Relaxed structures from a DFT study of atomic Br adsorbed on Hf/N-terminated HfN(100)

They can include metastable forms and reference structures, such as a clean host or a free molecule. Learned potentials proposed many of the starting structures, and made any amorphous part.

A slab (1 Br, 40 Hf and 40 N atoms), relaxed in rev-vdW-DF2 with the first 40 atoms held:
81
Lattice="10.1277 0 0 0 10.1277 0 0 0 22.5" pbc="T T F"
N 0.01 0 6
Hf 5.074 0 6
N 3.048 1.013 6
Hf 8.112 1.013 6
Hf 1.023 2.026 6
N 6.087 2.026 6
Hf 4.061 3.038 6
N 9.125 3.038 6
N 2.035 4.051 6
Hf 7.099 4.051 6
Hf 0.01 5.064 6
N 5.074 5.064 6
Hf 3.048 6.077 6
N 8.112 6.077 6
N 1.023 7.089 6
Hf 6.087 7.089 6
N 4.061 8.102 6
Hf 9.125 8.102 6
Hf 2.035 9.115 6
N 7.099 9.115 6
Hf 0.01 0 8.265
N 5.074 0 8.265
Hf 3.048 1.013 8.265
N 8.112 1.013 8.265
N 1.023 2.026 8.265
Hf 6.087 2.026 8.265
N 4.061 3.038 8.265
Hf 9.125 3.038 8.265
Hf 2.035 4.051 8.265
N 7.099 4.051 8.265
N 0.01 5.064 8.265
Hf 5.074 5.064 8.265
N 3.048 6.077 8.265
Hf 8.112 6.077 8.265
Hf 1.023 7.089 8.265
N 6.087 7.089 8.265
Hf 4.061 8.102 8.265
N 9.125 8.102 8.265
N 2.035 9.115 8.265
Hf 7.099 9.115 8.265
Hf 5.071 0.002 10.531
Hf 8.11 1.01 10.531
Hf 1.023 2.026 10.531
Hf 4.063 3.041 10.531
Hf 7.102 4.049 10.531
Hf 0.019 5.081 10.525
Hf 3.031 6.086 10.525
Hf 6.087 7.089 10.531
Hf 9.142 8.093 10.525
Hf 2.026 9.098 10.525
N 3.043 1.007 10.559
N 6.087 2.025 10.55
N 9.13 3.044 10.559
N 2.035 4.053 10.561
N 5.068 5.069 10.559
N 8.114 6.077 10.561
N 1.023 7.089 10.587
N 4.059 8.102 10.561
N 7.105 9.11 10.559
N 0.01 10.126 10.561
Hf 0.009 -0.001 12.715
Hf 3.05 1.017 12.708
Hf 6.087 2.025 12.71
Hf 9.123 3.034 12.708
Hf 2.036 4.051 12.715
Hf 5.078 5.061 12.708
Hf 8.112 6.076 12.715
Hf 4.06 8.102 12.715
Hf 7.095 9.117 12.708
N 0.004 5.054 12.802
N 3.058 6.071 12.802
N 9.114 8.108 12.802
N 2.041 9.126 12.802
N 5.07 0.001 12.854
N 8.111 1.009 12.854
N 1.022 2.025 12.852
N 4.062 3.042 12.854
N 7.102 4.05 12.854
Hf 1.022 7.09 12.896
N 6.086 7.089 12.852
Br 1.025 7.091 15.531

A slab (1 Br, 40 Hf and 40 N atoms), relaxed in rev-vdW-DF2 with the first 40 atoms held:
81
Lattice="10.1277 0 0 0 10.1277 0 0 0 22.5" pbc="T T F"
N 0.01 0 6
Hf 5.074 0 6
N 3.048 1.013 6
Hf 8.112 1.013 6
Hf 1.023 2.026 6
N 6.087 2.026 6
Hf 4.061 3.038 6
N 9.125 3.038 6
N 2.035 4.051 6
Hf 7.099 4.051 6
Hf 0.01 5.064 6
N 5.074 5.064 6
Hf 3.048 6.077 6
N 8.112 6.077 6
N 1.023 7.089 6
Hf 6.087 7.089 6
N 4.061 8.102 6
Hf 9.125 8.102 6
Hf 2.035 9.115 6
N 7.099 9.115 6
Hf 0.01 0 8.265
N 5.074 0 8.265
Hf 3.048 1.013 8.265
N 8.112 1.013 8.265
N 1.023 2.026 8.265
Hf 6.087 2.026 8.265
N 4.061 3.038 8.265
Hf 9.125 3.038 8.265
Hf 2.035 4.051 8.265
N 7.099 4.051 8.265
N 0.01 5.064 8.265
Hf 5.074 5.064 8.265
N 3.048 6.077 8.265
Hf 8.112 6.077 8.265
Hf 1.023 7.089 8.265
N 6.087 7.089 8.265
Hf 4.061 8.102 8.265
N 9.125 8.102 8.265
N 2.035 9.115 8.265
Hf 7.099 9.115 8.265
Hf 8.108 1.002 10.539
Hf 1.015 2.026 10.532
Hf 4.055 3.041 10.525
Hf 7.105 4.048 10.525
Hf 0.017 5.063 10.532
Hf 3.052 6.088 10.539
Hf 6.083 7.102 10.509
Hf 9.118 8.111 10.538
Hf 2.043 9.106 10.538
Hf 5.076 10.115 10.508
N 3.051 1.01 10.559
N 6.081 2.021 10.559
N 9.123 3.036 10.552
N 2.038 4.053 10.552
N 5.079 5.068 10.559
N 8.109 6.079 10.559
N 1.022 7.092 10.562
N 4.064 8.104 10.594
N 7.096 9.113 10.594
N 0.011 10.125 10.562
N 5.057 0.049 12.718
Hf 3.042 1.017 12.708
Hf 6.088 2.029 12.707
Hf 9.124 3.037 12.709
Hf 2.036 4.052 12.709
Hf 5.072 5.06 12.706
Hf 8.118 6.072 12.707
N 6.104 7.04 12.718
Hf 1.033 7.091 12.72
Hf 10.127 10.125 12.72
N 4.06 3.038 12.848
N 7.1 4.052 12.849
Hf 4.096 8.114 12.823
Hf 7.063 9.103 12.819
N 8.102 1.01 12.86
N 1.018 2.024 12.854
N 0.014 5.064 12.854
N 3.058 6.079 12.86
N 9.12 8.096 12.858
N 2.039 9.12 12.858
Br 5.558 8.604 15.311

A slab (40 Hf and 40 N atoms), relaxed in rev-vdW-DF2 with the first 40 atoms held:
80
Lattice="10.1277 0 0 0 10.1277 0 0 0 20" pbc="T T F"
N 0.01 0 6
Hf 5.074 0 6
N 3.048 1.013 6
Hf 8.112 1.013 6
Hf 1.023 2.026 6
N 6.087 2.026 6
Hf 4.061 3.038 6
N 9.125 3.038 6
N 2.035 4.051 6
Hf 7.099 4.051 6
Hf 0.01 5.064 6
N 5.074 5.064 6
Hf 3.048 6.077 6
N 8.112 6.077 6
N 1.023 7.089 6
Hf 6.087 7.089 6
N 4.061 8.102 6
Hf 9.125 8.102 6
Hf 2.035 9.115 6
N 7.099 9.115 6
Hf 0.01 0 8.265
N 5.074 0 8.265
Hf 3.048 1.013 8.265
N 8.112 1.013 8.265
N 1.023 2.026 8.265
Hf 6.087 2.026 8.265
N 4.061 3.038 8.265
Hf 9.125 3.038 8.265
Hf 2.035 4.051 8.265
N 7.099 4.051 8.265
N 0.01 5.064 8.265
Hf 5.074 5.064 8.265
N 3.048 6.077 8.265
Hf 8.112 6.077 8.265
Hf 1.023 7.089 8.265
N 6.087 7.089 8.265
Hf 4.061 8.102 8.265
N 9.125 8.102 8.265
N 2.035 9.115 8.265
Hf 7.099 9.115 8.265
Hf 5.074 0.001 10.532
Hf 8.111 1.012 10.532
Hf 1.023 2.026 10.532
Hf 4.061 3.037 10.532
Hf 7.099 4.051 10.532
Hf 0.009 5.064 10.532
Hf 3.048 6.075 10.53
Hf 6.088 7.09 10.532
Hf 9.124 8.101 10.532
Hf 2.035 9.116 10.53
N 0.009 0 10.555
N 3.048 1.012 10.555
N 6.087 2.026 10.553
N 9.126 3.037 10.554
N 2.034 4.051 10.556
N 5.074 5.064 10.556
N 8.111 6.076 10.554
N 1.024 7.09 10.555
N 4.061 8.102 10.556
N 7.1 9.115 10.553
Hf 0.01 0 12.713
Hf 3.048 1.013 12.713
Hf 6.087 2.025 12.713
Hf 9.125 3.038 12.712
Hf 2.035 4.05 12.713
Hf 5.074 5.064 12.713
Hf 8.112 6.076 12.713
Hf 1.022 7.089 12.713
Hf 4.061 8.103 12.713
Hf 7.099 9.114 12.713
N 3.049 6.076 12.849
N 2.035 9.114 12.85
N 5.074 -0.001 12.854
N 8.113 1.013 12.853
N 1.022 2.024 12.853
N 4.062 3.039 12.851
N 7.099 4.05 12.852
N 0.01 5.063 12.853
N 6.087 7.089 12.853
N 9.125 8.101 12.853
